Relaxed structures from a DFT study of Ga on Ir's site at the 1/2⟨110⟩ 60° dislocation in Ir (Fm-3m)

They can include metastable forms and reference structures, such as a clean host or a free molecule. Learned potentials proposed many of the starting structures, and made any amorphous part.

The defect in the dipole's cell (GaIr629), relaxed in PBEsol with the first 417 atoms held:
630
Lattice="41.2196 0 -0.6772 1.2199 26.5685 0.7014 0 0 8.1259" pbc="T T T"
Ir 34.02 0.874 -0.262
Ir 29.19 1.041 -0.292
Ir 24.336 1.26 -0.314
Ir 38.848 0.854 -0.192
Ir 35.643 3.057 -0.193
Ir 30.854 3.17 -0.224
Ir 26.027 3.374 -0.24
Ir 32.51 5.323 -0.163
Ir 27.737 5.492 -0.171
Ir 22.82 5.698 -0.175
Ir 40.429 3.069 -0.131
Ir 37.247 5.254 -0.142
Ir 24.94 7.872 -0.109
Ir 20.484 8.04 -0.073
Ir 26.536 10.019 -0.053
Ir 16.011 7.983 0.024
Ir 21.998 10.23 -0.01
Ir 23.564 12.403 0.025
Ir 17.475 10.246 0.074
Ir 19.005 12.484 0.07
Ir 15.953 14.682 0.139
Ir 20.551 14.695 0.09
Ir 22.118 16.889 0.12
Ir 12.946 10.178 0.213
Ir 14.444 12.432 0.158
Ir 11.351 14.57 0.23
Ir 23.715 19.074 0.159
Ir 25.382 21.24 0.206
Ir 11.497 7.925 0.259
Ir 9.859 12.287 0.304
Ir 27.056 23.379 0.269
Ir 28.732 25.497 0.338
Ir 23.893 25.694 0.313
Ir 8.376 9.992 0.387
Ir 5.27 12.09 0.448
Ir 6.76 14.384 0.36
Ir 2.274 7.549 0.544
Ir 6.922 7.704 0.468
Ir 3.773 9.811 0.503
Ir 2.463 0.949 0.604
Ir 3.997 3.19 0.607
Ir 0.762 5.301 0.563
Ir 5.506 5.436 0.586
Ir 7.292 1.122 0.678
Ir 8.803 3.365 0.669
Ir 10.305 5.602 0.677
Ir 12.145 1.304 0.775
Ir 17.028 1.386 0.948
Ir 13.699 3.519 0.879
Ir 21.9 1.357 1.022
Ir 18.641 3.585 1.041
Ir 36.431 0.846 1.119
Ir 31.609 0.943 1.074
Ir 26.766 1.15 1.052
Ir 33.252 3.097 1.143
Ir 28.447 3.265 1.122
Ir 23.597 3.489 1.104
Ir 15.245 5.711 1.092
Ir 38.034 3.048 1.187
Ir 34.88 5.274 1.2
Ir 39.614 5.263 1.228
Ir 30.131 5.398 1.186
Ir 25.317 5.599 1.183
Ir 20.22 5.746 1.175
Ir 27.206 7.746 1.238
Ir 18.258 8.008 1.315
Ir 22.705 7.995 1.259
Ir 24.265 10.141 1.319
Ir 2.131 25.277 1.271
Ir 19.733 10.259 1.379
Ir 21.284 12.469 1.398
Ir 22.851 14.649 1.43
Ir 5.482 23.209 1.39
Ir 6.988 25.452 1.382
Ir 13.752 7.978 1.495
Ir 15.216 10.219 1.49
Ir 16.726 12.467 1.462
Ir 13.652 14.636 1.533
Ir 18.251 14.704 1.465
Ir 24.428 16.827 1.468
Ir 15.171 16.891 1.512
Ir 19.802 16.921 1.481
Ir 12.038 19.034 1.535
Ir 16.707 19.131 1.51
Ir 21.382 19.122 1.511
Ir 8.789 21.141 1.481
Ir 13.537 21.285 1.504
Ir 18.272 21.353 1.531
Ir 10.291 23.387 1.456
Ir 15.081 23.522 1.514
Ir 11.82 25.629 1.454
Ir 12.154 12.372 1.579
Ir 9.054 14.484 1.645
Ir 10.546 16.768 1.584
Ir 7.398 18.868 1.626
Ir 23.007 21.306 1.554
Ir 24.653 23.467 1.613
Ir 19.867 23.557 1.579
Ir 16.652 25.742 1.564
Ir 21.483 25.749 1.647
Ir 9.222 7.81 1.74
Ir 10.664 10.097 1.656
Ir 7.565 12.187 1.735
Ir 5.95 16.577 1.71
Ir 26.309 25.604 1.682
Ir 6.079 9.893 1.807
Ir 0.049 0.886 1.904
Ir 1.602 3.119 1.934
Ir 3.131 5.362 1.928
Ir 4.603 7.618 1.871
Ir 4.875 1.031 1.997
Ir 6.399 3.274 1.99
Ir 7.892 5.521 1.958
Ir 9.719 1.218 2.072
Ir 11.224 3.461 2.081
Ir 14.583 1.353 2.225
Ir 19.468 1.397 2.347
Ir 16.165 3.555 2.34
Ir 12.782 5.647 2.277
Ir 34.02 0.874 2.447
Ir 29.19 1.041 2.416
Ir 24.336 1.26 2.395
Ir 21.138 3.581 2.435
Ir 38.848 0.854 2.517
Ir 35.643 3.057 2.515
Ir 30.854 3.17 2.485
Ir 26.027 3.374 2.469
Ir 32.51 5.323 2.546
Ir 27.737 5.492 2.538
Ir 17.706 5.741 2.507
Ir 22.82 5.698 2.534
Ir 40.429 3.069 2.577
Ir 37.247 5.254 2.567
Ir 24.94 7.872 2.6
Ir 20.484 8.04 2.636
Ir 16.011 7.983 2.732
Ir 26.536 10.019 2.656
Ir 21.998 10.23 2.698
Ir 23.564 12.403 2.733
Ir 4.559 25.355 2.693
Ir 17.475 10.246 2.783
Ir 19.005 12.484 2.778
Ir 15.953 14.682 2.848
Ir 20.551 14.695 2.799
Ir 17.486 16.921 2.847
Ir 22.118 16.889 2.828
Ir 6.395 21.055 2.807
Ir 11.166 21.22 2.848
Ir 7.888 23.301 2.78
Ir 12.688 23.464 2.837
Ir 9.407 25.544 2.772
Ir 12.946 10.178 2.922
Ir 14.444 12.432 2.867
Ir 11.351 14.57 2.938
Ir 12.857 16.839 2.896
Ir 9.711 18.96 2.923
Ir 14.371 19.093 2.871
Ir 19.045 19.142 2.863
Ir 23.715 19.074 2.867
Ir 25.382 21.24 2.915
Ir 15.905 21.333 2.87
Ir 20.639 21.343 2.898
Ir 17.475 23.554 2.904
Ir 14.233 25.7 2.857
Ir 11.497 7.925 2.968
Ir 9.859 12.287 3.013
Ir 8.244 16.68 2.993
Ir 27.056 23.379 2.977
Ir 22.258 23.529 2.953
Ir 28.732 25.497 3.046
Ir 23.893 25.694 3.022
Ir 19.07 25.762 2.969
Ir 8.376 9.992 3.096
Ir 6.76 14.384 3.069
Ir 6.922 7.704 3.177
Ir 3.773 9.811 3.212
Ir 5.27 12.09 3.156
Ir 2.463 0.949 3.312
Ir 3.997 3.19 3.316
Ir 0.762 5.301 3.272
Ir 5.506 5.436 3.295
Ir 2.274 7.549 3.253
Ir 7.292 1.122 3.386
Ir 8.803 3.365 3.377
Ir 10.305 5.602 3.386
Ir 12.145 1.304 3.484
Ir 13.699 3.519 3.587
Ir 17.028 1.386 3.657
Ir 21.9 1.357 3.731
Ir 18.641 3.585 3.749
Ir 36.431 0.846 3.828
Ir 31.609 0.943 3.783
Ir 26.766 1.15 3.761
Ir 28.447 3.265 3.831
Ir 23.597 3.489 3.813
Ir 15.245 5.711 3.801
Ir 38.034 3.048 3.895
Ir 33.252 3.097 3.852
Ir 34.88 5.274 3.908
Ir 39.614 5.263 3.937
Ir 30.131 5.398 3.894
Ir 25.317 5.599 3.892
Ir 20.22 5.746 3.883
Ir 27.206 7.746 3.947
Ir 18.258 8.008 4.023
Ir 22.705 7.995 3.968
Ir 24.265 10.141 4.028
Ir 2.131 25.277 3.98
Ir 19.733 10.259 4.088
Ir 21.284 12.469 4.106
Ir 22.851 14.649 4.139
Ir 5.482 23.209 4.098
Ir 6.988 25.452 4.091
Ir 13.752 7.978 4.203
Ir 15.216 10.219 4.199
Ir 16.726 12.467 4.17
Ir 13.652 14.636 4.241
Ir 18.251 14.704 4.174
Ir 24.428 16.827 4.177
Ir 15.171 16.891 4.221
Ir 19.802 16.921 4.19
Ir 12.038 19.034 4.244
Ir 16.707 19.132 4.218
Ir 21.382 19.122 4.219
Ir 8.789 21.141 4.19
Ir 13.537 21.285 4.213
Ir 18.272 21.353 4.239
Ir 10.291 23.387 4.164
Ir 15.081 23.522 4.222
Ir 11.82 25.629 4.163
Ir 12.154 12.372 4.288
Ir 10.546 16.768 4.292
Ir 7.398 18.868 4.335
Ir 23.007 21.306 4.263
Ir 24.653 23.467 4.322
Ir 19.867 23.557 4.287
Ir 16.652 25.742 4.273
Ir 9.222 7.81 4.449
Ir 10.664 10.097 4.365
Ir 7.565 12.187 4.444
Ir 9.054 14.484 4.353
Ir 5.95 16.577 4.419
Ir 26.309 25.604 4.39
Ir 21.483 25.749 4.355
Ir 6.079 9.893 4.516
Ir 0.049 0.886 4.613
Ir 1.602 3.119 4.642
Ir 3.131 5.362 4.637
Ir 4.603 7.618 4.579
Ir 4.875 1.031 4.705
Ir 6.399 3.274 4.699
Ir 7.892 5.521 4.667
Ir 9.719 1.218 4.78
Ir 11.224 3.461 4.79
Ir 14.583 1.353 4.933
Ir 16.165 3.555 5.048
Ir 12.782 5.647 4.985
Ir 29.19 1.041 5.125
Ir 24.336 1.26 5.103
Ir 19.468 1.397 5.056
Ir 21.138 3.581 5.144
Ir 34.02 0.874 5.156
Ir 38.848 0.854 5.226
Ir 35.643 3.057 5.224
Ir 30.854 3.17 5.194
Ir 26.027 3.374 5.178
Ir 27.737 5.492 5.246
Ir 17.706 5.741 5.216
Ir 22.82 5.698 5.243
Ir 40.429 3.069 5.286
Ir 32.51 5.323 5.254
Ir 37.247 5.254 5.275
Ir 24.94 7.872 5.308
Ir 20.484 8.04 5.344
Ir 16.011 7.983 5.441
Ir 26.536 10.019 5.365
Ir 21.998 10.23 5.407
Ir 23.564 12.403 5.442
Ir 4.559 25.355 5.402
Ir 17.475 10.246 5.492
Ir 19.005 12.484 5.487
Ir 20.551 14.695 5.508
Ir 22.118 16.889 5.537
Ir 6.395 21.055 5.516
Ir 7.888 23.301 5.489
Ir 12.688 23.464 5.546
Ir 9.407 25.544 5.481
Ir 12.946 10.178 5.63
Ir 14.444 12.432 5.576
Ir 11.351 14.57 5.647
Ir 15.953 14.682 5.556
Ir 12.857 16.839 5.605
Ir 17.486 16.921 5.556
Ir 9.711 18.96 5.631
Ir 14.371 19.093 5.58
Ir 19.045 19.142 5.572
Ir 23.715 19.074 5.576
Ir 11.166 21.22 5.557
Ir 25.382 21.24 5.623
Ir 15.905 21.333 5.579
Ir 20.639 21.343 5.607
Ir 17.475 23.554 5.613
Ir 14.233 25.7 5.565
Ir 11.497 7.925 5.676
Ir 9.859 12.287 5.722
Ir 8.244 16.68 5.702
Ir 27.056 23.379 5.686
Ir 22.258 23.529 5.662
Ir 23.893 25.694 5.73
Ir 19.07 25.762 5.678
Ir 8.376 9.992 5.804
Ir 6.76 14.384 5.778
Ir 28.732 25.497 5.755
Ir 6.922 7.704 5.885
Ir 3.773 9.811 5.921
Ir 5.27 12.09 5.865
Ir 2.463 0.949 6.021
Ir 3.997 3.19 6.024
Ir 0.762 5.301 5.981
Ir 5.506 5.436 6.003
Ir 2.274 7.549 5.961
Ir 7.292 1.122 6.095
Ir 8.803 3.365 6.086
Ir 10.305 5.602 6.094
Ir 12.145 1.304 6.192
Ir 13.699 3.519 6.296
Ir 17.028 1.386 6.366
Ir 21.9 1.357 6.439
Ir 36.431 0.846 6.537
Ir 31.609 0.943 6.492
Ir 26.766 1.15 6.47
Ir 28.447 3.265 6.539
Ir 23.597 3.489 6.521
Ir 18.641 3.585 6.458
Ir 15.245 5.711 6.509
Ir 38.034 3.048 6.604
Ir 33.252 3.097 6.561
Ir 34.88 5.274 6.617
Ir 39.614 5.263 6.645
Ir 30.131 5.398 6.603
Ir 25.317 5.599 6.6
Ir 20.22 5.746 6.592
Ir 27.206 7.746 6.655
Ir 18.258 8.008 6.732
Ir 22.705 7.995 6.677
Ir 24.265 10.141 6.737
Ir 2.131 25.277 6.689
Ir 19.733 10.259 6.796
Ir 21.284 12.469 6.815
Ir 22.851 14.649 6.848
Ir 5.482 23.209 6.807
Ir 6.988 25.452 6.799
Ir 13.752 7.978 6.912
Ir 15.216 10.219 6.908
Ir 16.726 12.467 6.879
Ir 18.251 14.704 6.882
Ir 24.428 16.827 6.886
Ir 15.171 16.891 6.929
Ir 19.802 16.921 6.899
Ir 16.707 19.132 6.927
Ir 21.382 19.122 6.928
Ir 8.789 21.141 6.899
Ir 13.537 21.285 6.922
Ir 18.272 21.353 6.948
Ir 10.291 23.387 6.873
Ir 15.081 23.522 6.931
Ir 11.82 25.629 6.871
Ir 12.154 12.372 6.997
Ir 13.652 14.636 6.95
Ir 10.546 16.768 7.001
Ir 7.398 18.868 7.043
Ir 12.038 19.034 6.952
Ir 23.007 21.306 6.971
Ir 24.653 23.467 7.03
Ir 19.867 23.557 6.996
Ir 16.652 25.742 6.982
Ir 10.664 10.097 7.074
Ir 9.054 14.484 7.062
Ir 5.95 16.577 7.128
Ir 26.309 25.604 7.099
Ir 21.483 25.749 7.064
Ir 9.222 7.81 7.158
Ir 6.079 9.893 7.224
Ir 7.565 12.187 7.153
Ir 0.049 0.886 7.322
Ir 3.131 5.362 7.346
Ir 4.603 7.618 7.288
Ir 4.875 1.031 7.414
Ir 1.602 3.119 7.351
Ir 6.399 3.274 7.407
Ir 7.892 5.521 7.376
Ir 9.719 1.218 7.489
Ir 11.224 3.461 7.498
Ir 14.583 1.353 7.642
Ir 12.782 5.647 7.694
Ir 19.468 1.397 7.765
Ir 16.165 3.555 7.757
Ir 21.138 3.581 7.852
Ir 17.706 5.741 7.925
Ir 4.559 25.355 8.11
Ir 6.395 21.055 8.225
Ir 7.888 23.301 8.198
Ir 9.407 25.544 8.19
Ir 12.857 16.839 8.313
Ir 17.486 16.921 8.265
Ir 9.711 18.96 8.34
Ir 14.371 19.093 8.289
Ir 19.045 19.142 8.28
Ir 11.166 21.22 8.266
Ir 15.905 21.333 8.287
Ir 20.639 21.343 8.316
Ir 12.688 23.464 8.254
Ir 17.475 23.554 8.321
Ir 14.233 25.7 8.274
Ir 8.244 16.68 8.411
Ir 22.258 23.529 8.371
Ir 19.07 25.762 8.387
Ir 34.147 7.499 -0.119
Ir 38.822 7.467 -0.116
Ir 29.502 7.642 -0.119
Ir 35.733 9.694 -0.086
Ir 40.366 9.702 -0.112
Ir 31.117 9.815 -0.073
Ir 37.29 11.901 -0.066
Ir 38.815 14.138 -0.055
Ir 40.333 16.381 -0.075
Ir 41.802 18.627 -0.055
Ir 32.691 11.976 -0.034
Ir 28.118 12.182 -0.007
Ir 34.267 14.147 0
Ir 29.711 14.35 0.036
Ga 35.821 16.345 0.026
Ir 25.146 14.571 0.064
Ir 31.292 16.506 0.083
Ir 26.729 16.74 0.108
Ir 32.868 18.642 0.141
Ir 37.307 18.6 0.094
Ir 28.342 18.902 0.158
Ir 35.238 20.874 0.218
Ir 30.178 21.047 0.212
Ir 40.237 20.885 0.267
Ir 36.836 23.02 0.341
Ir 31.898 23.157 0.287
Ir 3.662 16.477 0.446
Ir 38.465 25.215 0.426
Ir 33.594 25.282 0.365
Ir 2.169 14.211 0.515
Ir 41.781 23.074 0.463
Ir 0.67 11.953 0.552
Ir 36.484 7.468 1.238
Ir 41.159 7.496 1.234
Ir 31.818 7.557 1.234
Ir 33.42 9.733 1.277
Ir 38.052 9.678 1.257
Ir 28.818 9.904 1.288
Ir 34.992 11.922 1.307
Ir 39.588 11.915 1.263
Ir 30.401 12.073 1.335
Ir 36.542 14.122 1.327
Ir 41.099 14.162 1.254
Ir 38.06 16.357 1.323
Ir 3.972 20.985 1.345
Ir 25.841 12.299 1.363
Ir 31.988 14.239 1.373
Ir 27.432 14.465 1.405
Ir 33.566 16.406 1.415
Ir 39.548 18.621 1.397
Ir 29.013 16.631 1.452
Ir 35.078 18.603 1.495
Ir 30.62 18.784 1.508
Ir 26.037 19 1.514
Ir 32.643 20.935 1.568
Ir 37.774 20.86 1.59
Ir 27.77 21.151 1.565
Ir 29.472 23.273 1.632
Ir 39.318 23.042 1.739
Ir 34.339 23.054 1.659
Ir 36.028 25.219 1.744
Ir 31.16 25.386 1.704
Ir 4.465 14.287 1.794
Ir 40.909 25.242 1.844
Ir 1.461 9.747 1.894
Ir 2.971 12.011 1.86
Ir 1.384 16.411 1.885
Ir 2.837 18.654 1.852
Ir 1.475 20.936 2.418
Ir 34.147 7.499 2.59
Ir 38.822 7.468 2.594
Ir 29.502 7.641 2.589
Ir 35.733 9.688 2.622
Ir 40.367 9.701 2.596
Ir 31.113 9.809 2.637
Ir 37.293 11.895 2.641
Ir 40.336 16.378 2.626
Ir 32.694 11.983 2.674
Ir 28.118 12.182 2.702
Ir 38.818 14.136 2.654
Ir 34.268 14.162 2.708
Ir 29.709 14.348 2.744
Ir 35.818 16.357 2.739
Ir 41.805 18.631 2.652
Ir 3.045 23.114 2.666
Ir 25.147 14.571 2.773
Ir 31.287 16.509 2.79
Ir 26.73 16.74 2.818
Ir 37.306 18.569 2.789
Ir 32.856 18.645 2.859
Ir 28.341 18.902 2.867
Ir 35.232 20.89 2.936
Ir 30.179 21.048 2.92
Ir 40.236 20.88 2.979
Ir 31.898 23.158 2.996
Ir 5.105 18.754 3.079
Ir 36.838 23.023 3.05
Ir 38.464 25.215 3.135
Ir 33.594 25.282 3.074
Ir 2.171 14.212 3.223
Ir 3.661 16.477 3.155
Ir 41.777 23.073 3.171
Ir 0.67 11.953 3.26
Ir 36.484 7.468 3.946
Ir 41.159 7.497 3.943
Ir 31.818 7.557 3.943
Ir 33.42 9.737 3.984
Ir 38.048 9.693 3.966
Ir 28.818 9.905 3.998
Ir 34.993 11.925 4.015
Ir 39.593 11.915 3.971
Ir 30.402 12.074 4.043
Ir 36.546 14.126 4.039
Ir 41.102 14.157 3.961
Ir 38.08 16.352 4.045
Ir 25.841 12.3 4.071
Ir 31.987 14.241 4.084
Ir 27.432 14.467 4.115
Ir 33.558 16.409 4.125
Ir 39.546 18.613 4.105
Ir 3.972 20.983 4.054
Ir 29.03 16.629 4.161
Ir 35.084 18.584 4.187
Ir 30.617 18.788 4.22
Ir 26.038 19.001 4.223
Ir 32.648 20.941 4.277
Ir 37.765 20.854 4.292
Ir 27.771 21.152 4.274
Ir 29.471 23.273 4.34
Ir 39.315 23.04 4.447
Ir 34.349 23.052 4.367
Ir 31.159 25.386 4.412
Ir 4.465 14.287 4.502
Ir 36.027 25.22 4.454
Ir 1.461 9.748 4.603
Ir 2.972 12.011 4.568
Ir 1.368 16.411 4.596
Ir 2.838 18.651 4.559
Ir 40.906 25.241 4.553
Ir 1.476 20.936 5.126
Ir 34.148 7.499 5.298
Ir 38.821 7.469 5.299
Ir 29.502 7.641 5.297
Ir 35.733 9.689 5.331
Ir 40.367 9.702 5.305
Ir 31.114 9.809 5.343
Ir 37.295 11.89 5.345
Ir 40.341 16.377 5.341
Ir 32.693 11.983 5.386
Ir 28.118 12.182 5.411
Ir 38.822 14.133 5.357
Ir 34.268 14.163 5.423
Ir 35.825 16.352 5.44
Ir 41.802 18.631 5.364
Ir 3.047 23.114 5.375
Ir 29.709 14.348 5.455
Ir 25.146 14.571 5.482
Ir 31.29 16.509 5.506
Ir 26.73 16.74 5.524
Ir 37.303 18.576 5.519
Ir 32.866 18.644 5.558
Ir 28.34 18.902 5.577
Ir 35.209 20.882 5.646
Ir 30.179 21.047 5.629
Ir 40.237 20.883 5.686
Ir 31.898 23.158 5.704
Ir 5.104 18.754 5.788
Ir 36.83 23.017 5.755
Ir 38.459 25.213 5.844
Ir 33.594 25.282 5.783
Ir 2.17 14.211 5.932
Ir 3.66 16.476 5.861
Ir 41.78 23.074 5.88
Ir 0.67 11.953 5.97
Ir 36.483 7.468 6.655
Ir 41.158 7.497 6.651
Ir 31.817 7.556 6.651
Ir 33.42 9.733 6.691
Ir 38.051 9.679 6.676
Ir 28.818 9.905 6.707
Ir 34.993 11.922 6.724
Ir 39.589 11.914 6.682
Ir 36.549 14.102 6.734
Ir 41.099 14.161 6.671
Ir 30.4 12.073 6.75
Ir 25.841 12.299 6.78
Ir 31.988 14.239 6.794
Ir 27.431 14.466 6.823
Ir 33.571 16.401 6.844
Ir 38.071 16.352 6.755
Ir 39.545 18.618 6.815
Ir 3.973 20.984 6.763
Ir 29.013 16.632 6.87
Ir 35.095 18.575 6.911
Ir 30.622 18.783 6.925
Ir 26.036 19 6.932
Ir 32.643 20.936 6.985
Ir 37.771 20.867 6.995
Ir 27.77 21.152 6.982
Ir 29.472 23.273 7.049
Ir 34.338 23.053 7.08
Ir 31.16 25.386 7.121
Ir 4.464 14.287 7.211
Ir 39.32 23.044 7.157
Ir 36.026 25.218 7.162
Ir 1.461 9.747 7.311
Ir 2.971 12.011 7.277
Ir 1.384 16.411 7.304
Ir 2.838 18.653 7.268
Ir 40.908 25.242 7.261
Ir 1.477 20.935 7.835
Ir 3.046 23.114 8.083
Ir 5.105 18.754 8.496
